Relaxed structures: amorphous Ho0.7Si0.3O1.41N0.16 on GaN

The learned potential PET-MAD made the insulator by melting and quenching. DFT then relaxed each cell, the stacks only partly.

A periodic stack with two interfaces, and hydrogen caps where the channel is cut (Ga120H18Ho30N128O68Si13), relaxed in r2SCAN:
377
Lattice="9.5674 5.5237 0 -9.5674 5.5237 0 0 0 46.3372" pbc="T T T"
Ga -4.762 2.793 0.007
Ga 4.776 2.78 0.039
Ga -6.39 5.548 0.015
Ga 1.593 2.725 0.061
Ga -3.203 5.576 0.145
Ga 1.66 8.278 0.067
Ga 0.015 5.543 0.341
N -1.606 10.114 0.54
N -0.031 1.876 0.625
N 1.612 4.606 0.628
N 4.783 4.636 0.577
N 3.256 7.325 0.624
N 6.403 7.348 0.587
N -3.122 7.443 0.564
N 1.555 10.142 0.605
N 3.199 1.859 0.714
N -4.795 4.635 0.704
N -1.588 4.6 0.651
N 0.015 7.382 0.687
Ga 4.79 4.62 2.54
Ga 7.966 4.603 2.516
Ga 6.382 7.351 2.546
Ga -0.011 1.841 2.577
Ga -7.984 4.615 2.566
Ga -4.797 4.603 2.62
Ga -1.605 4.584 2.634
Ga 1.621 4.596 2.617
Ga -6.372 7.362 2.621
Ga -3.175 7.393 2.565
Ga -0.007 7.392 2.635
Ga 3.206 7.352 2.578
N 0 0 3.237
N -4.784 2.762 3.237
N -1.595 2.762 3.237
N 1.595 2.762 3.237
N 4.784 2.762 3.237
N -6.378 5.524 3.237
N -3.189 5.524 3.237
N 0 5.524 3.237
N 3.189 5.524 3.237
N 6.378 5.524 3.237
N -1.595 8.286 3.237
N 1.595 8.286 3.237
Ga 0 0 5.194
Ga -4.784 2.762 5.194
Ga -1.595 2.762 5.194
Ga 1.595 2.762 5.194
Ga 4.784 2.762 5.194
Ga -6.378 5.524 5.194
Ga -3.189 5.524 5.194
Ga 0 5.524 5.194
Ga 3.189 5.524 5.194
Ga 6.378 5.524 5.194
Ga -1.595 8.286 5.194
Ga 1.595 8.286 5.194
N -3.189 1.841 5.835
N 0 1.841 5.835
N 3.189 1.841 5.835
N -7.973 4.603 5.835
N -4.784 4.603 5.835
N -1.595 4.603 5.835
N 1.595 4.603 5.835
N 4.784 4.603 5.835
N 7.973 4.603 5.835
N -3.189 7.365 5.835
N 0 7.365 5.835
N 3.189 7.365 5.835
Ga -3.189 1.841 7.792
Ga 0 1.841 7.792
Ga 3.189 1.841 7.792
Ga -7.973 4.603 7.792
Ga -4.784 4.603 7.792
Ga -1.595 4.603 7.792
Ga 1.595 4.603 7.792
Ga 4.784 4.603 7.792
Ga 7.973 4.603 7.792
Ga -3.189 7.365 7.792
Ga 0 7.365 7.792
Ga 3.189 7.365 7.792
N 0 0 8.432
N -4.784 2.762 8.432
N -1.595 2.762 8.432
N 1.595 2.762 8.432
N 4.784 2.762 8.432
N -6.378 5.524 8.432
N -3.189 5.524 8.432
N 0 5.524 8.432
N 3.189 5.524 8.432
N 6.378 5.524 8.432
N -1.595 8.286 8.432
N 1.595 8.286 8.432
Ga 0 0 10.389
Ga -4.784 2.762 10.389
Ga -1.595 2.762 10.389
Ga 1.595 2.762 10.389
Ga 4.784 2.762 10.389
Ga -6.378 5.524 10.389
Ga -3.189 5.524 10.389
Ga 0 5.524 10.389
Ga 3.189 5.524 10.389
Ga 6.378 5.524 10.389
Ga -1.595 8.286 10.389
Ga 1.595 8.286 10.389
N -3.189 1.841 11.029
N 0 1.841 11.029
N 3.189 1.841 11.029
N -7.973 4.603 11.029
N -4.784 4.603 11.029
N -1.595 4.603 11.029
N 1.595 4.603 11.029
N 4.784 4.603 11.029
N 7.973 4.603 11.029
N -3.189 7.365 11.029
N 0 7.365 11.029
N 3.189 7.365 11.029
H -3.189 1.841 12.049
H 0 1.841 12.049
H 3.189 1.841 12.049
H -7.973 4.603 12.049
H -1.595 4.603 12.049
H 4.784 4.603 12.049
H -3.189 7.365 12.049
H 0 7.365 12.049
H 3.189 7.365 12.049
H -3.189 1.841 16.009
H 0 1.841 16.009
H 3.189 1.841 16.009
H -7.973 4.603 16.009
H -1.595 4.603 16.009
H 4.784 4.603 16.009
H -3.189 7.365 16.009
H 0 7.365 16.009
H 3.189 7.365 16.009
N -3.189 1.841 17.029
N 0 1.841 17.029
N 3.189 1.841 17.029
N -7.973 4.603 17.029
N -4.784 4.603 17.029
N -1.595 4.603 17.029
N 1.595 4.603 17.029
N 4.784 4.603 17.029
N 7.973 4.603 17.029
N -3.189 7.365 17.029
N 0 7.365 17.029
N 3.189 7.365 17.029
Ga 0 0 17.669
Ga -4.784 2.762 17.669
Ga -1.595 2.762 17.669
Ga 1.595 2.762 17.669
Ga 4.784 2.762 17.669
Ga -6.378 5.524 17.669
Ga -3.189 5.524 17.669
Ga 0 5.524 17.669
Ga 3.189 5.524 17.669
Ga 6.378 5.524 17.669
Ga -1.595 8.286 17.669
Ga 1.595 8.286 17.669
N 0 0 19.626
N -4.784 2.762 19.626
N -1.595 2.762 19.626
N 1.595 2.762 19.626
N 4.784 2.762 19.626
N -6.378 5.524 19.626
N -3.189 5.524 19.626
N 0 5.524 19.626
N 3.189 5.524 19.626
N 6.378 5.524 19.626
N -1.595 8.286 19.626
N 1.595 8.286 19.626
Ga -3.189 1.841 20.266
Ga 0 1.841 20.266
Ga 3.189 1.841 20.266
Ga -7.973 4.603 20.266
Ga -4.784 4.603 20.266
Ga -1.595 4.603 20.266
Ga 1.595 4.603 20.266
Ga 4.784 4.603 20.266
Ga 7.973 4.603 20.266
Ga -3.189 7.365 20.266
Ga 0 7.365 20.266
Ga 3.189 7.365 20.266
N -3.189 1.841 22.223
N 0 1.841 22.223
N 3.189 1.841 22.223
N -7.973 4.603 22.223
N -4.784 4.603 22.223
N -1.595 4.603 22.223
N 1.595 4.603 22.223
N 4.784 4.603 22.223
N 7.973 4.603 22.223
N -3.189 7.365 22.223
N 0 7.365 22.223
N 3.189 7.365 22.223
Ga 0 0 22.863
Ga -4.784 2.762 22.863
Ga -1.595 2.762 22.863
Ga 1.595 2.762 22.863
Ga 4.784 2.762 22.863
Ga -6.378 5.524 22.863
Ga -3.189 5.524 22.863
Ga 0 5.524 22.863
Ga 3.189 5.524 22.863
Ga 6.378 5.524 22.863
Ga -1.595 8.286 22.863
Ga 1.595 8.286 22.863
N 0 0 24.82
N -4.784 2.762 24.82
N -1.595 2.762 24.82
N 1.595 2.762 24.82
N 4.784 2.762 24.82
N -6.378 5.524 24.82
N -3.189 5.524 24.82
N 0 5.524 24.82
N 3.189 5.524 24.82
N 6.378 5.524 24.82
N -1.595 8.286 24.82
N 1.595 8.286 24.82
Ga -3.188 1.845 25.449
Ga -3.194 7.377 25.425
Ga -0.001 1.832 25.509
Ga 3.189 1.843 25.456
Ga -4.801 4.59 25.477
Ga -1.58 4.6 25.463
Ga 1.587 4.604 25.484
Ga 4.777 4.604 25.476
Ga 0.008 7.362 25.518
Ga 3.182 7.365 25.491
Ga -1.584 10.124 25.469
Ga 1.59 10.124 25.5
N 3.186 1.845 27.396
N -1.591 4.604 27.404
N 1.553 4.588 27.433
N 4.763 4.602 27.427
N -3.216 7.375 27.35
N 3.157 7.353 27.435
N 6.383 7.354 27.364
N -1.567 10.089 27.411
N -0.001 1.812 27.498
N -7.967 4.606 27.456
N -4.824 4.566 27.466
N 0.005 7.363 27.518
Ga -3.2 5.522 27.876
Ga 1.605 2.759 28.048
Ga 6.405 5.518 27.985
Ga -1.631 8.257 28.024
Ga -1.63 2.747 28.077
Ga 4.772 2.771 28.06
Ga -6.402 5.548 28.072
Ga 3.142 5.506 28.084
Ga 4.777 8.196 28.089
Ga -0.025 5.506 28.184
Ga 1.618 8.314 28.185
Ga -0.002 11.002 28.192
O -3.273 5.72 29.74
O 6.543 5.442 29.782
O -1.707 2.945 29.883
O 3.054 5.517 29.907
O 4.963 7.948 29.895
O -2.083 8.083 29.913
O 1.876 2.747 29.96
O 0.052 5.425 30.03
O -6.605 5.906 29.968
N -4.83 7.988 29.984
O 1.752 8.451 30.034
O 0.009 10.725 30.006
Si -3.377 7.203 30.448
Si 3.2 1.939 30.555
Ho -3.484 3.923 30.947
Ho 4.811 6.017 30.987
Ho -0.072 3.482 31.132
Ho -1.788 9.943 31.139
Ho 1.587 6.591 31.242
Ho -7.828 4.643 31.371
O -3.161 6.855 32.039
O -5.236 4.396 32.127
O 3.172 1.927 32.191
O 6.047 4.897 32.43
O 3.401 6.867 32.418
O -1.933 4.076 32.476
O 0.133 7.864 32.584
O -0.336 10.68 32.616
O 0.876 4.917 32.675
O 0.499 2.069 32.761
Ho -1.118 6.029 32.943
Ho -4.88 6.261 33.396
Si -0.453 1.007 33.515
O -1.985 1.485 33.752
O -7.368 4.491 33.797
Ho 3.766 8.465 33.795
Ho 1.94 3.33 33.907
Ho 0.171 9.27 34.339
Ho 6.209 5.361 34.517
O -4.598 4.59 34.786
Ho -2.579 3.381 34.89
O -1.91 9.332 34.927
O 0.068 0.46 34.951
O -1.666 5.687 34.966
O -4.376 7.775 34.983
O 0.193 3.468 35.115
O 5.173 7.295 35.109
O 2.524 1.745 35.695
O 2.664 4.784 35.811
Ho -2.458 7.552 35.929
O 0.041 7.568 35.891
O 2.614 8.167 35.914
Ho -6.559 5.067 36.07
Ho 0.541 5.308 36.154
Ho 0.413 1.818 36.553
N -1.911 2.356 36.841
Ho 3.994 3.093 36.79
O 5.456 5.013 36.798
Ho 3.958 6.603 36.922
Si 1.25 8.149 36.888
N 1.08 9.767 37.263
O -5.062 5.174 37.507
O -3.733 7.433 37.79
O 0.103 3.978 37.89
O 1.38 6.846 37.879
Si -1.533 3.532 37.985
N -2.266 5.082 38.179
Si -3.823 5.842 38.261
Ho 6.849 6.174 38.313
O 0.796 0.995 38.591
O 3.044 2.823 38.785
Si 0.556 10.415 38.78
N 4.941 7.087 39.017
N -1.103 10.235 39.143
O -1.51 2.738 39.441
Ho -0.307 6.08 39.486
O -4.17 5.878 39.871
O 1.581 9.765 39.896
Ho 0.887 2.737 39.986
O 6.06 3.905 40.116
Ho -5.012 7.9 40.192
O 1.224 4.889 40.347
Si -1.869 9.411 40.39
Ho -3.043 3.994 40.471
O -1.272 7.869 40.57
Si 4.679 7.154 40.683
O -1.386 5.156 41.076
O 3.451 8.266 41.136
Si 2.357 9.514 41.315
O -3.459 2.006 41.491
O 4.24 5.789 41.496
O -6.447 5.429 41.698
O 0.108 1.708 41.801
O 7.633 4.669 41.872
Ho 2.23 5.435 42.071
N 3.168 3.168 42.23
O -3.664 7.653 42.255
Ho -1.716 6.728 42.422
O -3.54 4.531 42.532
Ho 5.556 4.294 42.609
N 1.214 9.398 42.575
O 0.521 6.734 42.675
Ho -1.742 1.129 42.828
Ho -8.164 6.123 43.146
Ho -4.958 6.167 43.124
Si 0.689 8.137 43.533
Si 3.056 3.326 43.893
Si -3.272 3.933 44.006
O 6.326 5.501 44.286
O -0.872 8.161 44.303
O -1.927 3.053 44.359
O 3.033 4.941 44.358
O -0.297 0.413 44.456
O 4.5 2.758 44.525
O 1.726 2.65 44.559
O -4.56 3.166 44.567
O -3.13 5.487 44.642
O -6.461 5.725 44.568
O 1.753 7.763 44.695
Ga 6.376 5.519 46.115
Ga -1.465 8.313 46.135
Ga -0.05 0.041 46.219
Ga 3.188 5.512 46.185
Ga -1.608 2.762 46.255

A periodic stack with two interfaces, and hydrogen caps where the channel is cut (Ga120H18Ho30N128O68Si13), relaxed in r2SCAN:
377
Lattice="9.5674 5.5237 0 -9.5674 5.5237 0 0 0 46.595" pbc="T T T"
Ga -4.76 2.82 0.031
Ga 4.84 2.854 0.009
Ga 3.2 5.518 -0.001
Ga -1.556 8.258 0.021
Ga 0.059 5.507 0.122
Ga -3.165 5.578 0.133
Ga 6.33 5.604 0.102
N 0.019 1.853 0.548
N -7.947 4.635 0.536
N 3.214 1.904 0.558
N 7.961 4.615 0.579
N -4.785 4.657 0.648
N 0.053 7.381 0.64
N 3.208 7.398 0.563
N -3.181 1.91 0.688
N -1.574 4.632 0.662
N 1.634 4.573 0.681
N 4.778 4.651 0.705
N -3.159 7.396 0.685
Ga 0.01 1.847 2.531
Ga 3.183 1.855 2.537
Ga -7.969 4.608 2.536
Ga -3.186 1.855 2.615
Ga -4.794 4.612 2.602
Ga -1.59 4.599 2.611
Ga 1.607 4.585 2.598
Ga 4.777 4.607 2.623
Ga 7.977 4.607 2.571
Ga -3.187 7.373 2.622
Ga 0.012 7.37 2.594
Ga 3.187 7.368 2.56
N 0 0 3.237
N -4.784 2.762 3.237
N -1.595 2.762 3.237
N 1.595 2.762 3.237
N 4.784 2.762 3.237
N -6.378 5.524 3.237
N -3.189 5.524 3.237
N 0 5.524 3.237
N 3.189 5.524 3.237
N 6.378 5.524 3.237
N -1.595 8.286 3.237
N 1.595 8.286 3.237
Ga 0 0 5.194
Ga -4.784 2.762 5.194
Ga -1.595 2.762 5.194
Ga 1.595 2.762 5.194
Ga 4.784 2.762 5.194
Ga -6.378 5.524 5.194
Ga -3.189 5.524 5.194
Ga 0 5.524 5.194
Ga 3.189 5.524 5.194
Ga 6.378 5.524 5.194
Ga -1.595 8.286 5.194
Ga 1.595 8.286 5.194
N -3.189 1.841 5.835
N 0 1.841 5.835
N 3.189 1.841 5.835
N -7.973 4.603 5.835
N -4.784 4.603 5.835
N -1.595 4.603 5.835
N 1.595 4.603 5.835
N 4.784 4.603 5.835
N 7.973 4.603 5.835
N -3.189 7.365 5.835
N 0 7.365 5.835
N 3.189 7.365 5.835
Ga -3.189 1.841 7.792
Ga 0 1.841 7.792
Ga 3.189 1.841 7.792
Ga -7.973 4.603 7.792
Ga -4.784 4.603 7.792
Ga -1.595 4.603 7.792
Ga 1.595 4.603 7.792
Ga 4.784 4.603 7.792
Ga 7.973 4.603 7.792
Ga -3.189 7.365 7.792
Ga 0 7.365 7.792
Ga 3.189 7.365 7.792
N 0 0 8.432
N -4.784 2.762 8.432
N -1.595 2.762 8.432
N 1.595 2.762 8.432
N 4.784 2.762 8.432
N -6.378 5.524 8.432
N -3.189 5.524 8.432
N 0 5.524 8.432
N 3.189 5.524 8.432
N 6.378 5.524 8.432
N -1.595 8.286 8.432
N 1.595 8.286 8.432
Ga 0 0 10.389
Ga -4.784 2.762 10.389
Ga -1.595 2.762 10.389
Ga 1.595 2.762 10.389
Ga 4.784 2.762 10.389
Ga -6.378 5.524 10.389
Ga -3.189 5.524 10.389
Ga 0 5.524 10.389
Ga 3.189 5.524 10.389
Ga 6.378 5.524 10.389
Ga -1.595 8.286 10.389
Ga 1.595 8.286 10.389
N -3.189 1.841 11.029
N 0 1.841 11.029
N 3.189 1.841 11.029
N -7.973 4.603 11.029
N -4.784 4.603 11.029
N -1.595 4.603 11.029
N 1.595 4.603 11.029
N 4.784 4.603 11.029
N 7.973 4.603 11.029
N -3.189 7.365 11.029
N 0 7.365 11.029
N 3.189 7.365 11.029
H -3.189 1.841 12.049
H 0 1.841 12.049
H 3.189 1.841 12.049
H -7.973 4.603 12.049
H -1.595 4.603 12.049
H 4.784 4.603 12.049
H -3.189 7.365 12.049
H 0 7.365 12.049
H 3.189 7.365 12.049
H -3.189 1.841 16.009
H 0 1.841 16.009
H 3.189 1.841 16.009
H -7.973 4.603 16.009
H -1.595 4.603 16.009
H 4.784 4.603 16.009
H -3.189 7.365 16.009
H 0 7.365 16.009
H 3.189 7.365 16.009
N -3.189 1.841 17.029
N 0 1.841 17.029
N 3.189 1.841 17.029
N -7.973 4.603 17.029
N -4.784 4.603 17.029
N -1.595 4.603 17.029
N 1.595 4.603 17.029
N 4.784 4.603 17.029
N 7.973 4.603 17.029
N -3.189 7.365 17.029
N 0 7.365 17.029
N 3.189 7.365 17.029
Ga 0 0 17.669
Ga -4.784 2.762 17.669
Ga -1.595 2.762 17.669
Ga 1.595 2.762 17.669
Ga 4.784 2.762 17.669
Ga -6.378 5.524 17.669
Ga -3.189 5.524 17.669
Ga 0 5.524 17.669
Ga 3.189 5.524 17.669
Ga 6.378 5.524 17.669
Ga -1.595 8.286 17.669
Ga 1.595 8.286 17.669
N 0 0 19.626
N -4.784 2.762 19.626
N -1.595 2.762 19.626
N 1.595 2.762 19.626
N 4.784 2.762 19.626
N -6.378 5.524 19.626
N -3.189 5.524 19.626
N 0 5.524 19.626
N 3.189 5.524 19.626
N 6.378 5.524 19.626
N -1.595 8.286 19.626
N 1.595 8.286 19.626
Ga -3.189 1.841 20.266
Ga 0 1.841 20.266
Ga 3.189 1.841 20.266
Ga -7.973 4.603 20.266
Ga -4.784 4.603 20.266
Ga -1.595 4.603 20.266
Ga 1.595 4.603 20.266
Ga 4.784 4.603 20.266
Ga 7.973 4.603 20.266
Ga -3.189 7.365 20.266
Ga 0 7.365 20.266
Ga 3.189 7.365 20.266
N -3.189 1.841 22.223
N 0 1.841 22.223
N 3.189 1.841 22.223
N -7.973 4.603 22.223
N -4.784 4.603 22.223
N -1.595 4.603 22.223
N 1.595 4.603 22.223
N 4.784 4.603 22.223
N 7.973 4.603 22.223
N -3.189 7.365 22.223
N 0 7.365 22.223
N 3.189 7.365 22.223
Ga 0 0 22.863
Ga -4.784 2.762 22.863
Ga -1.595 2.762 22.863
Ga 1.595 2.762 22.863
Ga 4.784 2.762 22.863
Ga -6.378 5.524 22.863
Ga -3.189 5.524 22.863
Ga 0 5.524 22.863
Ga 3.189 5.524 22.863
Ga 6.378 5.524 22.863
Ga -1.595 8.286 22.863
Ga 1.595 8.286 22.863
N 0 0 24.82
N -4.784 2.762 24.82
N -1.595 2.762 24.82
N 1.595 2.762 24.82
N 4.784 2.762 24.82
N -6.378 5.524 24.82
N -3.189 5.524 24.82
N 0 5.524 24.82
N 3.189 5.524 24.82
N 6.378 5.524 24.82
N -1.595 8.286 24.82
N 1.595 8.286 24.82
Ga -7.965 4.605 25.45
Ga -0.008 1.841 25.475
Ga -4.787 4.599 25.494
Ga -1.618 4.593 25.478
Ga 1.588 4.6 25.491
Ga 4.791 4.614 25.462
Ga 7.96 4.6 25.497
Ga -6.395 7.348 25.454
Ga -3.164 7.358 25.474
Ga -0.007 7.366 25.462
Ga 3.198 7.362 25.469
Ga 6.373 7.354 25.51
N -0.03 1.813 27.436
N -4.803 4.579 27.443
N -1.706 4.564 27.436
N 4.788 4.579 27.409
N -6.416 7.301 27.388
N -0.019 7.345 27.405
N 3.199 7.322 27.417
N 1.592 10.089 27.377
N 1.537 4.577 27.468
N 6.358 7.303 27.464
N -3.128 7.36 27.457
N -1.62 10.11 27.461
Ga -4.803 8.243 27.862
Ga -0.123 5.512 28.024
Ga 1.607 8.234 27.956
Ga 0.002 11.012 27.999
Ga -1.634 2.716 28.114
Ga 1.579 2.699 28.069
Ga -3.272 5.539 28.104
Ga 3.191 5.489 28.057
Ga -6.417 5.444 28.153
Ga 6.357 5.484 28.199
Ga 4.787 8.248 28.153
Ga -1.54 8.297 28.184
O -4.837 8.007 29.692
O -0.454 5.43 29.829
O 1.558 8.378 29.826
O 1.477 2.646 29.932
O 3.205 5.238 29.873
O 4.718 8.241 29.949
O 0.218 10.774 29.853
O -1.719 2.713 29.953
O -1.093 8.496 30.018
O 6.285 5.301 30.064
N -6.328 5.473 30.061
O -3.615 5.8 30.142
Si -5.094 6.553 30.493
Si 0.274 9.227 30.474
Ho 1.288 4.6 30.708
Ho 4.726 4.158 31.049
Ho -2.095 4.438 31.117
Ho 1.478 0.957 31.344
Ho 3.277 8.832 31.262
Ho 7.348 6.724 31.518
O -5.604 7.265 31.881
O 0.902 9.454 31.974
O -0.227 4.255 32.33
O 2.827 4.365 32.343
N -0.361 0.934 32.521
O -3.05 3.01 32.46
O 3.557 6.98 32.794
O 5.445 3.494 33.233
O -5.587 4.106 33.341
Si 2.774 5.682 33.356
O 1.19 6.004 33.537
O 6.231 5.981 33.557
O -7.312 6.087 33.726
Si 0.006 4.854 33.811
Ho 3.477 2.686 33.915
Ho 0.133 10.554 33.894
Ho 5.265 7.893 33.992
O -1.778 9.356 34.125
Si 6.306 4.51 34.214
Si -5.974 5.324 34.344
N -1.417 5.554 34.508
O 3.452 5 34.63
N -4.85 6.539 34.716
Ho -2.763 7.294 34.681
N 0.359 3.819 35.184
O 5.766 4.226 35.756
O -6.256 4.708 35.874
Si -0.942 4.675 35.901
O 0.556 0.324 36.221
O 5.355 7.745 36.323
O 3.003 2.689 36.565
O -2.057 3.696 36.681
Ho 3.755 4.864 36.752
O -3.136 7.022 36.77
Ho 0.853 2.387 36.881
O -1.094 9.448 36.866
Ho -5.268 6.502 36.969
O 2.597 6.67 36.985
O -0.51 5.554 37.2
Ho 3.402 8.593 37.331
Si 0.153 10.276 37.361
Si -3.235 2.861 37.47
O 1.307 9.192 37.833
Ho -2.894 9.013 37.893
O -4.198 4.102 38.109
Ho 0.811 6.923 38.173
Ho -2.404 5.745 38.409
O 4.909 4.652 38.505
O -2.684 1.917 38.638
O 0.011 0.029 38.8
O 0.477 2.856 38.92
O -1.173 7.417 38.989
N -3.962 7.342 39.335
O -6.264 5.83 39.397
O 3.086 8.398 39.532
O 1.566 5.753 39.814
O 7.256 4.465 39.996
Ho -1.398 0.982 40.158
Si -5.368 7.034 40.206
Ho 1.512 10.129 40.166
O -2.631 4.53 40.261
Ho -4.898 4.178 40.492
O 3.358 2.877 40.617
Ho 1.293 3.773 40.581
Ho 5.089 4.429 40.606
Ho -1.797 7.996 40.884
Ho 2.458 7.098 41.277
O -5.053 6.164 41.579
O 4.43 6.278 41.615
O 0.342 8.297 41.65
O 0.742 0.435 41.742
O -0.716 3.385 41.701
Si -1.917 4.494 41.7
O 3.005 9.275 41.904
O -1.552 5.996 42.187
O -3.449 8.644 42.248
O 7.384 6.264 42.351
O -3.247 3.902 42.616
O 1.539 5.314 42.621
Ho 5.593 7.006 43.274
Ho -0.305 1.824 43.425
Ho -7.745 4.684 43.49
Ho -4.581 6.888 43.591
Ho -0.003 7.072 43.557
Ho 7.068 4.21 43.855
Si 1.701 4.657 44.148
Si -3.124 3.931 44.314
N 1.482 2.999 44.435
O 9.474 5.487 44.606
O -6.229 5.756 44.624
O 1.52 8.348 44.594
N -1.843 2.95 44.663
O -4.527 3.144 44.74
O 3.044 5.371 44.765
O -3.225 5.494 44.784
O -1.418 8.127 44.756
O -4.238 8.531 44.845
O 0.38 5.449 44.884
O 6.074 5.752 44.877
Ga 1.611 2.79 46.359
Ga -0.009 0.008 46.488
Ga -1.585 2.79 46.532
Ga -6.339 5.6 46.499
Ga 1.614 8.302 46.465
